Relaxed structures from a DFT study of F on O's site next to interstitial F in InGaZnO4 (P2/m)

They can include metastable forms and reference structures, such as a clean host or a free molecule. Learned potentials proposed many of the starting structures, and made any amorphous part.

A periodic cell (F2Ga24In24O95Zn24, charge +2, net moment 2 μB), relaxed in HSE06:
169
Lattice="-9.4983 3.2922 -8.6329 -2.0037 -9.8765 8.6329 -7.7547 6.5843 8.6329" pbc="T T T"
O -8.643 3.314 -5.386
O -11.48 4.988 -5.34
In -7.628 1.64 -4.422
In -10.496 0.008 -4.304
In -10.497 3.285 -4.28
O -6.677 0.014 -3.351
O -12.402 3.273 -3.322
O -9.549 -1.643 -3.181
O -9.534 1.638 -3.233
Zn -6.73 0.005 -1.36
Zn -6.738 3.293 -1.393
Ga -15.259 8.219 -1.4
Zn -12.439 0.046 -1.342
Ga -9.553 1.646 -1.261
Zn -12.435 3.285 -1.322
Zn -12.433 6.584 -1.291
Ga -9.547 -1.632 -1.233
Ga -3.927 1.672 -1.238
Ga -9.553 4.927 -1.247
O -10.467 0.009 -1.073
O -10.461 3.283 -1.089
O -10.45 -3.294 -1.042
O -4.753 0.007 -1.047
O -7.708 -1.643 -0.927
O -13.47 1.662 -0.93
O -7.718 1.652 -0.944
O -13.449 4.934 -0.936
O -1.238 0.364 0.812
O -3.794 1.72 0.837
O -9.544 -4.915 0.918
O -9.548 -1.628 0.917
O -3.811 -1.599 0.912
O -9.551 1.647 0.916
O -15.267 4.887 0.932
O -9.548 4.906 0.915
O -6.783 -3.282 1.042
O -12.584 -3.235 0.966
O -12.533 0.028 1.042
O -6.799 0.012 1.043
O -12.474 6.542 1.033
O -12.523 3.287 1.05
O -6.809 3.274 1.064
F -17.344 8.182 1.147
Ga -7.689 -4.927 1.235
Ga -13.466 -1.578 1.244
Ga -7.698 -1.638 1.232
Ga -1.964 -1.45 1.167
Ga -7.719 1.638 1.243
F -15.057 8.216 1.219
Zn -10.705 -6.452 1.28
Zn -10.568 -3.261 1.323
Zn -4.789 -3.292 1.305
Zn -10.561 0.015 1.34
Zn -4.836 0.044 1.319
Ga -13.454 1.66 1.252
Ga -13.429 4.918 1.264
Zn -16.41 6.418 1.276
Zn -10.559 3.272 1.357
O -1.954 -1.618 3.093
O -7.701 -4.942 3.169
O -13.443 -1.65 3.183
O -7.707 -1.636 3.177
O -7.723 1.636 3.197
O -13.453 1.65 3.203
O -13.441 4.937 3.202
O -7.718 4.931 3.18
O -13.361 8.218 3.205
O -10.644 -3.285 3.295
O -4.841 -3.305 3.289
O -10.605 0.014 3.323
O -4.851 0.05 3.303
O -16.382 3.275 3.335
O -10.598 3.288 3.345
O -4.837 3.276 3.296
O -16.39 6.54 3.251
O -10.594 6.577 3.349
In -6.76 3.28 4.248
In -6.751 -6.57 4.323
In -9.638 -4.934 4.268
In -6.757 -3.28 4.279
In -15.362 -1.643 4.26
In -9.63 -1.643 4.296
In -3.881 -1.633 4.254
In -12.503 0.009 4.321
In -6.76 0.002 4.313
In -15.374 1.64 4.328
In -12.504 3.289 4.332
In -15.385 4.927 4.309
In -9.621 4.929 4.335
In -3.9 -4.93 4.384
In -12.498 -3.265 4.409
In -9.629 1.644 4.361
In -3.909 1.659 4.413
In -12.496 6.569 4.357
O -8.684 -6.601 5.256
O -8.66 -3.3 5.283
O -2.895 -3.255 5.294
O -14.411 -0.016 5.325
O -8.652 -0.013 5.334
O -14.406 3.292 5.333
O -8.616 3.307 5.343
O -2.916 -6.597 5.376
O -11.543 -4.945 5.435
O -5.827 -4.919 5.436
O -14.428 -3.254 5.357
O -11.544 -1.629 5.443
O -5.8 -1.64 5.414
O -5.805 -8.218 5.47
O -17.31 1.596 5.484
O -11.566 1.648 5.468
O -5.833 1.672 5.467
O -11.546 4.934 5.482
Zn -8.702 -3.309 7.263
Zn -8.671 -0.063 7.32
Zn -14.44 -0.012 7.305
Zn -14.448 3.295 7.32
Zn -8.646 3.316 7.304
Zn -8.626 6.527 7.292
O -3.994 -8.22 7.419
Zn -2.909 -6.481 7.353
Ga -5.829 -4.906 7.381
Ga -11.552 -1.659 7.386
Ga -5.802 -1.638 7.362
Ga -17.288 1.634 7.423
Ga -11.591 1.636 7.41
Ga -5.79 1.64 7.409
Ga -11.571 4.944 7.416
O -9.697 1.637 7.544
O -6.772 -6.54 7.56
O -12.456 -3.301 7.558
O -6.735 -3.266 7.584
O -12.466 -0.024 7.585
O -6.712 0.001 7.593
O -12.465 3.289 7.635
O -9.715 -4.944 7.701
O -3.985 -4.88 7.669
O -9.719 -1.682 7.704
O -18.158 -0.07 7.704
O -15.447 1.633 7.727
O -6.643 3.341 7.694
O -15.494 -1.646 7.787
O -9.707 4.943 7.764
O -8.918 2.842 9.376
O -5.802 -4.926 9.548
O -11.552 1.589 9.533
O -11.552 -1.678 9.579
O -5.789 -1.648 9.569
O -8.795 -3.333 9.703
O -8.81 -0.099 9.666
O -14.493 0.02 9.678
Zn -6.862 -6.538 9.942
Ga -9.713 -4.966 9.858
Zn -6.82 -3.277 9.936
Ga -15.23 -1.658 9.92
Ga -9.715 -1.723 9.886
Zn -12.518 -3.338 9.998
Zn -12.551 -0.032 9.991
Zn -6.82 -0.038 9.98
Ga -4.06 -8.026 10.099
Ga -9.8 1.411 10.068
O -9.716 -1.64 11.845
O -6.849 -3.282 11.93
O -9.719 1.604 11.911
O -12.586 0.002 11.975
In -8.757 -3.295 12.887
In -11.626 -1.652 12.967
In -8.747 -0.031 13.047
O -7.802 -4.945 14.011
O -10.62 -3.308 13.97

A periodic cell (F2Ga24In24O95Zn24, charge +1, net moment 1 μB), relaxed in HSE06:
169
Lattice="-9.4983 3.2922 -8.6329 -2.0037 -9.8765 8.6329 -7.7547 6.5843 8.6329" pbc="T T T"
O -8.625 3.333 -5.373
O -11.47 4.987 -5.363
In -7.62 1.648 -4.39
In -10.499 -0.003 -4.328
In -10.493 3.287 -4.289
O -6.659 0.015 -3.324
O -12.397 3.287 -3.317
O -9.548 -1.64 -3.184
O -9.535 1.644 -3.226
Zn -6.708 3.288 -1.363
Ga -15.28 8.217 -1.385
Zn -12.439 0.042 -1.343
Zn -6.695 0.004 -1.334
Ga -9.546 1.649 -1.263
Zn -12.437 3.298 -1.319
Zn -12.435 6.586 -1.294
Ga -9.544 -1.631 -1.24
Ga -3.843 1.654 -1.208
Ga -9.549 4.93 -1.246
O -10.463 0.013 -1.062
O -10.46 3.287 -1.078
O -10.447 -3.288 -1.033
O -4.713 -0.006 -1.01
O -7.701 -1.644 -0.928
O -7.709 1.647 -0.939
O -13.471 1.669 -0.933
O -13.462 4.943 -0.923
O -1.179 0.473 0.736
O -9.515 -4.879 0.924
O -3.789 -1.656 0.934
O -9.536 -1.615 0.92
O -9.541 1.657 0.917
O -3.82 1.724 0.89
O -15.287 4.925 0.944
O -9.544 4.915 0.917
O -6.778 -3.284 1.036
O -12.569 -3.184 1.007
O -12.533 0.049 1.042
O -6.777 0.009 1.043
O -12.464 6.546 1.04
O -12.528 3.303 1.051
O -6.807 3.283 1.054
Ga -7.672 -4.926 1.244
Ga -1.936 -1.813 1.197
Ga -13.467 -1.553 1.244
Ga -7.688 -1.636 1.227
Ga -7.706 1.637 1.243
Ga -13.46 1.676 1.246
F -15.041 8.193 1.216
F -17.31 8.354 1.161
Zn -10.662 -6.381 1.29
Zn -4.803 -3.318 1.313
Zn -10.565 -3.24 1.318
Zn -10.556 0.026 1.33
Zn -4.79 0.012 1.319
Ga -13.444 4.935 1.264
Zn -16.45 6.473 1.308
Zn -10.557 3.28 1.356
O -1.945 -1.619 3.127
O -7.688 -4.947 3.18
O -13.453 -1.637 3.189
O -7.694 -1.648 3.169
O -7.715 1.638 3.193
O -13.47 1.658 3.19
O -13.441 4.948 3.204
O -7.718 4.924 3.189
O -13.359 8.221 3.218
O -10.634 -3.287 3.296
O -4.841 -3.302 3.303
O -10.608 0.012 3.312
O -4.845 0.038 3.308
O -16.372 3.288 3.33
O -10.594 3.29 3.341
O -4.847 3.284 3.308
O -16.361 6.567 3.285
O -10.584 6.574 3.367
In -9.628 -4.93 4.285
In -6.749 -3.284 4.292
In -15.37 -1.64 4.27
In -9.626 -1.645 4.282
In -3.874 -1.635 4.273
In -12.512 0.009 4.309
In -6.753 -0.001 4.304
In -15.381 1.648 4.325
In -12.508 3.294 4.321
In -6.769 3.275 4.274
In -15.381 4.937 4.321
In -6.741 -6.578 4.35
In -3.883 -4.939 4.363
In -12.496 -3.265 4.396
In -9.636 1.636 4.369
In -3.904 1.66 4.396
In -9.618 4.918 4.36
In -12.487 6.572 4.373
O -8.675 -6.595 5.281
O -8.654 -3.296 5.289
O -2.89 -3.26 5.3
O -14.421 -0.011 5.321
O -8.64 -0.031 5.3
O -14.407 3.297 5.329
O -2.905 -6.59 5.377
O -11.543 -4.943 5.436
O -5.815 -4.919 5.442
O -14.423 -3.258 5.351
O -11.54 -1.631 5.435
O -5.798 -1.637 5.423
O -11.599 1.644 5.422
O -8.628 3.282 5.36
O -5.806 -8.23 5.488
O -17.312 1.614 5.469
O -5.827 1.671 5.471
O -11.543 4.929 5.488
Zn -8.7 -3.307 7.272
Zn -8.702 -0.052 7.29
Zn -14.447 -0.019 7.305
Zn -14.433 3.291 7.317
Zn -8.641 6.526 7.318
Zn -2.925 -6.527 7.358
Ga -5.818 -4.911 7.384
Ga -11.553 -1.66 7.383
Ga -5.809 -1.628 7.371
Ga -17.282 1.646 7.403
Ga -11.575 1.608 7.368
Ga -5.807 1.653 7.421
Zn -8.714 3.206 7.357
Ga -11.55 4.923 7.43
O -3.95 -8.237 7.546
O -6.736 -6.556 7.568
O -12.458 -3.302 7.553
O -6.73 -3.269 7.585
O -12.481 -0.037 7.57
O -6.726 0.011 7.594
O -9.75 1.556 7.569
O -12.456 3.269 7.611
O -9.71 -4.946 7.7
O -3.977 -4.886 7.68
O -9.72 -1.689 7.71
O -18.137 -0.051 7.692
O -15.443 1.635 7.717
O -6.683 3.341 7.701
O -15.503 -1.655 7.781
O -9.693 4.904 7.774
O -5.804 -4.914 9.559
O -11.554 -1.677 9.577
O -5.798 -1.635 9.559
O -11.577 1.589 9.557
O -8.933 3.028 9.628
O -8.8 -3.323 9.708
O -8.806 -0.076 9.687
O -14.49 0.018 9.678
Ga -9.712 -4.958 9.869
Zn -6.825 -3.266 9.938
Ga -15.223 -1.659 9.936
Ga -9.716 -1.7 9.89
Zn -6.865 -6.53 9.953
Zn -12.51 -3.332 10.02
Zn -12.541 -0.034 10.009
Zn -6.826 -0.014 9.973
Ga -9.785 1.477 9.97
Ga -4.069 -7.981 10.066
O -9.724 -1.652 11.85
O -6.857 -3.28 11.932
O -9.731 1.591 11.886
O -12.592 -0.018 11.991
In -8.761 -3.294 12.897
In -11.625 -1.657 13.018
In -8.758 -0.018 13.007
O -7.807 -4.947 14.02
O -10.615 -3.324 13.989

A periodic cell (F2Ga24In24O95Zn24), relaxed in HSE06:
169
Lattice="-9.4983 3.2922 -8.6329 -2.0037 -9.8765 8.6329 -7.7547 6.5843 8.6329" pbc="T T T"
O -11.458 4.933 -5.416
O -8.61 3.256 -5.302
In -10.496 -0.004 -4.312
In -7.623 1.637 -4.301
In -10.497 3.281 -4.287
O -6.631 -0.001 -3.314
O -12.404 3.285 -3.298
O -9.561 -1.661 -3.193
O -9.542 1.624 -3.173
Zn -12.444 0.006 -1.336
Zn -6.685 -0.008 -1.321
Ga -3.796 1.699 -1.26
Zn -12.451 3.277 -1.316
Zn -6.683 3.271 -1.338
Ga -9.533 4.855 -1.255
Zn -12.447 6.57 -1.317
Ga -9.558 -1.653 -1.243
Ga -9.546 1.612 -1.234
Ga -15.345 8.23 -1.242
O -4.703 0.076 -1.051
O -10.537 -3.263 -1.026
O -10.474 -0.015 -1.042
O -10.468 3.249 -1.034
O -7.718 -1.644 -0.935
O -13.466 1.638 -0.923
O -7.706 1.64 -0.929
O -13.466 4.925 -0.923
O -9.546 -1.645 0.934
O -9.536 1.623 0.94
O -3.789 1.681 0.939
O -15.302 4.945 0.921
O -9.531 4.909 0.934
O -15.303 8.235 0.918
O -6.79 -3.294 1.015
O -3.762 -1.571 1.032
O -6.78 -0.001 1.039
O -12.542 6.584 1.019
O -9.605 -4.939 1.067
O -12.567 -3.275 1.082
O -12.542 0.001 1.062
O -1.047 0.032 1.066
O -12.546 3.284 1.051
O -6.78 3.274 1.053
Ga -7.747 -4.931 1.19
Ga -7.697 -1.648 1.221
Ga -13.456 4.933 1.236
Zn -10.582 -6.589 1.342
Zn -10.586 -3.281 1.324
Zn -4.792 -3.237 1.261
Ga -13.458 -1.633 1.283
Ga -1.941 -1.611 1.279
Zn -10.568 -0.009 1.347
Zn -4.805 0.04 1.347
Ga -13.456 1.64 1.265
Ga -7.695 1.635 1.259
Zn -10.562 3.27 1.326
Zn -16.319 6.59 1.335
O -7.673 -4.953 3.156
O -13.448 -1.628 3.232
O -7.698 -1.64 3.177
O -1.923 -1.641 3.224
O -13.448 1.639 3.217
O -7.705 1.64 3.207
O -13.457 4.942 3.181
O -7.699 4.923 3.191
O -13.452 8.239 3.17
O -10.61 -3.29 3.315
O -4.842 -3.285 3.273
O -10.618 0 3.344
O -4.865 0.023 3.337
O -16.349 3.297 3.303
O -10.607 3.289 3.308
O -4.855 3.297 3.339
O -16.348 6.574 3.321
O -10.596 6.607 3.27
In -6.749 -6.574 4.301
In -9.617 -4.953 4.25
In -3.875 -4.924 4.283
In -12.505 -3.313 4.307
In -6.739 -3.296 4.265
In -9.613 -1.659 4.298
In -15.379 -1.648 4.337
In -3.875 -1.642 4.29
In -6.759 -0.002 4.336
In -3.882 1.647 4.346
In -15.375 1.655 4.32
In -9.63 1.652 4.335
In -12.504 3.31 4.316
In -6.756 3.291 4.334
In -15.377 4.935 4.335
In -9.623 4.95 4.277
In -12.5 6.606 4.276
In -12.495 0.002 4.375
O -8.643 -6.583 5.308
O -2.907 -6.571 5.288
O -14.398 -3.295 5.339
O -8.631 -3.324 5.28
O -2.906 -3.293 5.308
O -8.665 -0.011 5.335
O -14.401 3.292 5.338
O -8.66 3.312 5.317
O -5.797 -8.208 5.418
O -11.533 -4.965 5.442
O -5.79 -4.932 5.418
O -11.529 -1.729 5.444
O -5.805 -1.657 5.431
O -14.405 -0.008 5.361
O -17.36 1.657 5.397
O -11.528 5.001 5.387
O -5.814 1.65 5.461
O -11.551 1.697 5.459
Zn -2.986 -6.55 7.275
Zn -8.607 -3.386 7.253
Ga -11.362 -1.911 7.344
Zn -8.719 0.01 7.326
Zn -14.753 0.061 7.295
Ga -17.462 1.678 7.315
Zn -14.414 3.264 7.345
Zn -8.689 3.346 7.305
Ga -11.5 5.087 7.319
Zn -8.709 6.625 7.281
Ga -5.785 -4.93 7.364
Ga -5.801 -1.642 7.375
F -11.748 -0.134 7.433
Ga -5.815 1.643 7.403
Ga -11.536 1.843 7.394
O -6.713 -6.552 7.574
O -12.454 -3.385 7.59
O -6.68 -3.299 7.595
O -18.26 0.007 7.593
O -6.718 -0.007 7.59
F -13.371 1.399 7.607
O -6.726 3.292 7.589
O -12.375 3.534 7.615
O -3.966 -8.199 7.689
O -9.699 -4.96 7.711
O -3.965 -4.92 7.704
O -9.568 -1.758 7.714
O -15.501 -1.673 7.685
O -15.71 1.723 7.736
O -9.682 1.71 7.705
O -9.692 4.997 7.703
O -11.543 -1.654 9.481
O -11.549 1.65 9.509
O -5.79 -4.935 9.589
O -5.795 -1.645 9.577
O -14.545 -0.01 9.599
O -8.804 0.004 9.64
O -8.78 -3.322 9.733
O -8.796 3.328 9.688
Ga -9.689 -1.664 9.849
Ga -9.702 1.668 9.838
Ga -3.961 -8.212 9.904
Ga -9.693 -4.959 9.878
Zn -12.556 -3.307 9.928
Ga -15.462 -1.647 9.867
Zn -6.819 0 9.944
Zn -6.812 -6.568 9.983
Zn -6.804 -3.293 9.967
Zn -12.563 0.01 9.955
O -9.719 -1.635 11.785
O -9.705 1.657 11.79
O -12.606 0.006 11.913
O -6.838 -3.286 11.963
In -8.764 -3.292 12.903
In -11.633 -1.635 12.927
In -8.767 0.013 12.899
O -10.658 -3.275 13.923
O -7.824 -4.92 14.08

A periodic cell (F2Ga24In24O95Zn24, charge +2, net moment 2 μB), relaxed in DD-r2SCAN (24.7% exact exchange):
169
Lattice="-9.4467 3.2725 -8.5453 -1.9887 -9.8174 8.5453 -7.7065 6.545 8.5453" pbc="T T T"
O -8.591 3.288 -5.329
O -11.41 4.953 -5.278
In -7.581 1.626 -4.374
In -10.433 0.003 -4.261
In -10.432 3.261 -4.228
O -6.634 0.01 -3.313
O -12.327 3.248 -3.279
O -9.474 1.622 -3.192
O -9.49 -1.637 -3.147
Zn -6.697 3.272 -1.37
Ga -15.171 8.166 -1.382
Zn -12.361 0.046 -1.32
Zn -6.684 -0.002 -1.337
Zn -12.356 3.263 -1.295
Zn -12.356 6.543 -1.268
Ga -9.486 -1.628 -1.216
Ga -9.494 1.63 -1.241
Ga -3.914 1.661 -1.229
Ga -9.495 4.894 -1.225
O -10.401 0.002 -1.055
O -10.394 3.259 -1.073
O -10.382 -3.28 -1.031
O -4.719 0.001 -1.036
O -7.658 -1.64 -0.92
O -13.391 1.65 -0.919
O -7.667 1.637 -0.933
O -13.371 4.903 -0.932
O -1.222 0.353 0.808
O -3.755 1.705 0.818
O -9.482 -4.892 0.912
O -12.507 -3.226 0.945
O -9.484 -1.627 0.909
O -3.777 -1.589 0.909
O -9.489 1.632 0.905
O -15.17 4.857 0.925
O -9.486 4.873 0.905
O -6.736 -3.266 1.027
O -12.456 0.023 1.026
O -6.75 0.006 1.026
O -12.444 3.263 1.033
O -12.4 6.499 1.018
O -6.763 3.25 1.051
F -17.235 8.127 1.132
Ga -7.638 -4.899 1.217
Ga -13.38 -1.575 1.222
Ga -7.645 -1.633 1.215
Ga -1.941 -1.433 1.159
Ga -13.369 1.646 1.232
Ga -7.666 1.622 1.22
Ga -13.342 4.884 1.245
F -14.97 8.166 1.206
Zn -10.64 -6.423 1.264
Zn -4.756 -3.27 1.288
Zn -10.504 -3.249 1.301
Zn -10.495 0.008 1.314
Zn -4.8 0.043 1.299
Zn -10.493 3.248 1.332
Zn -16.277 6.4 1.258
O -7.65 -4.914 3.135
O -13.355 -1.649 3.145
O -7.655 -1.63 3.142
O -1.93 -1.614 3.066
O -7.668 4.9 3.143
O -13.369 1.636 3.166
O -7.671 1.62 3.157
O -13.356 4.904 3.166
O -16.287 6.499 3.215
O -13.281 8.164 3.166
O -10.579 -3.27 3.259
O -4.808 -3.285 3.257
O -10.538 0.009 3.282
O -4.815 0.049 3.268
O -4.798 3.248 3.256
O -16.28 3.252 3.298
O -10.53 3.265 3.304
O -10.527 6.534 3.307
In -9.576 -4.908 4.225
In -6.712 -3.263 4.239
In -15.266 -1.637 4.211
In -3.852 -1.626 4.215
In -6.714 3.256 4.196
In -6.707 -6.534 4.277
In -3.87 -4.903 4.338
In -9.568 -1.637 4.251
In -12.423 0.005 4.276
In -6.715 -0.001 4.27
In -15.278 1.626 4.284
In -9.567 1.629 4.311
In -12.423 3.266 4.288
In -15.289 4.893 4.266
In -9.559 4.898 4.29
In -12.417 6.527 4.311
In -12.419 -3.248 4.371
In -3.879 1.646 4.379
O -8.626 -6.565 5.208
O -8.604 -3.283 5.234
O -2.871 -3.24 5.246
O -2.893 -6.563 5.321
O -14.339 -3.233 5.309
O -14.32 -0.023 5.273
O -8.596 -0.016 5.281
O -14.314 3.267 5.282
O -8.559 3.281 5.286
O -5.767 -8.172 5.412
O -11.468 -4.919 5.387
O -5.788 -4.893 5.385
O -11.469 -1.62 5.392
O -5.76 -1.631 5.365
O -17.205 1.58 5.429
O -11.489 1.635 5.412
O -5.798 1.662 5.415
O -11.469 4.902 5.427
Zn -8.643 -3.289 7.199
Zn -14.344 -0.014 7.238
Zn -8.593 3.284 7.227
Zn -8.567 6.484 7.233
O -3.972 -8.16 7.322
Zn -2.876 -6.432 7.28
Ga -5.791 -4.878 7.312
Ga -11.479 -1.649 7.318
Ga -5.765 -1.628 7.297
Zn -8.621 -0.05 7.252
Ga -11.502 1.626 7.338
Ga -5.754 1.627 7.34
Zn -14.348 3.269 7.254
Ga -11.492 4.91 7.346
Ga -17.181 1.618 7.351
O -6.729 -6.501 7.487
O -12.376 -3.282 7.487
O -6.688 -3.248 7.512
O -12.383 -0.022 7.513
O -6.67 0.001 7.522
O -9.631 1.631 7.519
O -9.652 -4.916 7.624
O -3.957 -4.852 7.59
O -9.655 -1.671 7.629
O -18.043 -0.075 7.628
O -15.351 1.62 7.644
O -12.379 3.267 7.558
O -6.603 3.319 7.625
O -15.403 -1.639 7.713
O -9.64 4.904 7.684
O -8.861 2.842 9.318
O -11.488 1.581 9.448
O -5.757 -4.901 9.453
O -11.476 -1.668 9.483
O -5.747 -1.639 9.471
O -8.735 -3.317 9.599
O -8.748 -0.101 9.57
O -14.406 0.018 9.576
Zn -6.812 -6.505 9.829
Ga -9.645 -4.94 9.75
Zn -6.772 -3.259 9.825
Ga -9.648 -1.717 9.776
Ga -15.137 -1.65 9.81
Zn -12.439 -3.32 9.884
Zn -12.477 -0.034 9.878
Zn -6.774 -0.036 9.87
Ga -4.022 -7.988 10.001
Ga -9.745 1.39 9.951
O -9.649 -1.635 11.719
O -6.8 -3.266 11.804
O -12.507 0 11.847
O -9.654 1.59 11.784
In -8.697 -3.279 12.756
In -11.55 -1.645 12.826
In -8.688 -0.034 12.91
O -10.551 -3.288 13.835
O -7.748 -4.922 13.867

A periodic cell (F2Ga24In24O95Zn24, charge +1, net moment 1 μB), relaxed in DD-r2SCAN (24.7% exact exchange):
169
Lattice="-9.4467 3.2725 -8.5453 -1.9887 -9.8174 8.5453 -7.7065 6.545 8.5453" pbc="T T T"
O -8.575 3.312 -5.319
O -11.405 4.959 -5.306
In -10.439 -0.002 -4.287
In -7.575 1.639 -4.342
In -10.433 3.27 -4.242
O -6.62 0.016 -3.286
O -12.326 3.268 -3.275
O -9.48 1.633 -3.187
O -9.494 -1.629 -3.149
Ga -15.196 8.171 -1.364
Zn -12.363 0.041 -1.32
Zn -6.651 0.004 -1.31
Zn -12.362 3.279 -1.293
Zn -6.664 3.266 -1.337
Zn -12.361 6.549 -1.269
Ga -9.491 -1.621 -1.222
Ga -9.491 1.638 -1.242
Ga -3.813 1.643 -1.19
Ga -9.494 4.899 -1.224
O -10.398 3.266 -1.06
O -10.388 -3.269 -1.019
O -10.401 0.011 -1.045
O -4.683 -0.005 -0.999
O -7.658 -1.633 -0.918
O -7.664 1.636 -0.927
O -13.392 1.658 -0.92
O -13.385 4.915 -0.915
O -1.181 0.451 0.753
O -9.456 -4.85 0.92
O -9.479 -1.607 0.915
O -3.762 -1.642 0.929
O -9.483 1.645 0.909
O -3.802 1.713 0.891
O -15.195 4.9 0.938
O -9.487 4.885 0.909
O -6.736 -3.262 1.025
O -12.492 -3.168 0.999
O -12.458 0.049 1.03
O -6.736 0.008 1.032
O -12.454 3.285 1.038
O -6.768 3.263 1.042
O -12.393 6.51 1.027
F -17.206 8.302 1.14
Ga -7.623 -4.893 1.229
Ga -1.919 -1.792 1.182
Ga -7.641 -1.626 1.213
Ga -13.383 -1.544 1.227
Ga -7.659 1.626 1.227
Ga -13.378 1.667 1.229
Ga -13.363 4.907 1.247
F -14.958 8.156 1.209
Zn -10.573 -6.363 1.272
Zn -4.773 -3.293 1.295
Zn -10.505 -3.223 1.301
Zn -10.494 0.024 1.311
Zn -4.763 0.012 1.304
Zn -10.496 3.259 1.335
Zn -16.352 6.445 1.287
O -7.64 -4.916 3.149
O -7.647 -1.637 3.138
O -1.927 -1.604 3.095
O -13.37 -1.628 3.156
O -13.389 1.648 3.156
O -7.669 1.628 3.16
O -13.36 4.92 3.17
O -7.672 4.895 3.154
O -16.262 6.531 3.248
O -13.28 8.174 3.183
O -10.57 -3.268 3.264
O -4.81 -3.28 3.269
O -10.543 0.013 3.278
O -4.815 0.04 3.277
O -16.276 3.27 3.294
O -10.529 3.27 3.306
O -4.817 3.264 3.274
O -10.521 6.535 3.327
In -9.569 -4.899 4.246
In -15.278 -1.628 4.225
In -9.567 -1.635 4.242
In -3.848 -1.623 4.234
In -6.728 3.257 4.232
In -6.699 -6.537 4.31
In -3.857 -4.908 4.32
In -6.706 -3.262 4.252
In -12.437 0.01 4.269
In -6.711 0.001 4.265
In -15.289 1.64 4.283
In -9.578 1.627 4.33
In -12.432 3.275 4.279
In -15.289 4.91 4.277
In -9.56 4.89 4.315
In -12.411 6.535 4.33
In -12.421 -3.245 4.356
In -3.879 1.652 4.359
O -8.621 -6.555 5.235
O -8.599 -3.275 5.244
O -2.886 -6.55 5.326
O -14.338 -3.234 5.305
O -2.869 -3.239 5.251
O -14.336 -0.011 5.272
O -8.587 -0.031 5.256
O -14.321 3.279 5.279
O -8.574 3.265 5.314
O -5.766 -8.18 5.435
O -11.473 -4.912 5.388
O -5.778 -4.888 5.393
O -11.47 -1.619 5.387
O -5.761 -1.626 5.376
O -17.211 1.603 5.416
O -11.53 1.636 5.374
O -5.794 1.664 5.423
O -11.472 4.901 5.434
Zn -8.642 -3.289 7.21
Zn -8.644 -0.052 7.229
Zn -14.361 -0.016 7.24
Zn -8.588 6.492 7.246
Zn -2.907 -6.496 7.292
Ga -5.78 -4.882 7.318
Ga -11.484 -1.648 7.318
Ga -5.772 -1.617 7.306
Ga -17.18 1.639 7.334
Ga -11.509 1.601 7.304
Zn -8.66 3.187 7.295
Zn -14.344 3.275 7.251
Ga -5.773 1.646 7.355
Ga -11.479 4.897 7.36
O -3.922 -8.194 7.504
O -6.688 -6.518 7.497
O -12.382 -3.282 7.484
O -6.685 -3.249 7.517
O -12.407 -0.035 7.5
O -6.682 0.013 7.524
O -9.693 1.544 7.499
O -12.379 3.254 7.537
O -9.65 -4.917 7.624
O -3.949 -4.859 7.606
O -9.661 -1.68 7.635
O -18.031 -0.048 7.624
O -15.352 1.628 7.636
O -6.64 3.326 7.632
O -15.416 -1.642 7.71
O -9.632 4.88 7.692
O -5.762 -4.886 9.467
O -11.482 -1.665 9.48
O -5.757 -1.622 9.464
O -11.507 1.583 9.459
O -8.88 3.017 9.529
O -8.744 -3.303 9.608
O -8.749 -0.073 9.583
O -14.405 0.022 9.578
Zn -6.824 -6.489 9.846
Ga -9.65 -4.929 9.763
Zn -6.781 -3.245 9.828
Ga -9.653 -1.688 9.782
Ga -15.132 -1.646 9.827
Zn -12.436 -3.311 9.908
Zn -12.468 -0.031 9.898
Zn -6.783 -0.009 9.865
Ga -9.723 1.471 9.856
Ga -4.048 -7.929 9.959
O -9.662 -1.639 11.724
O -6.81 -3.259 11.806
O -9.669 1.583 11.76
O -12.515 -0.014 11.865
In -8.704 -3.273 12.761
In -11.552 -1.645 12.882
In -8.702 -0.016 12.875
O -10.546 -3.3 13.847
O -7.757 -4.914 13.881
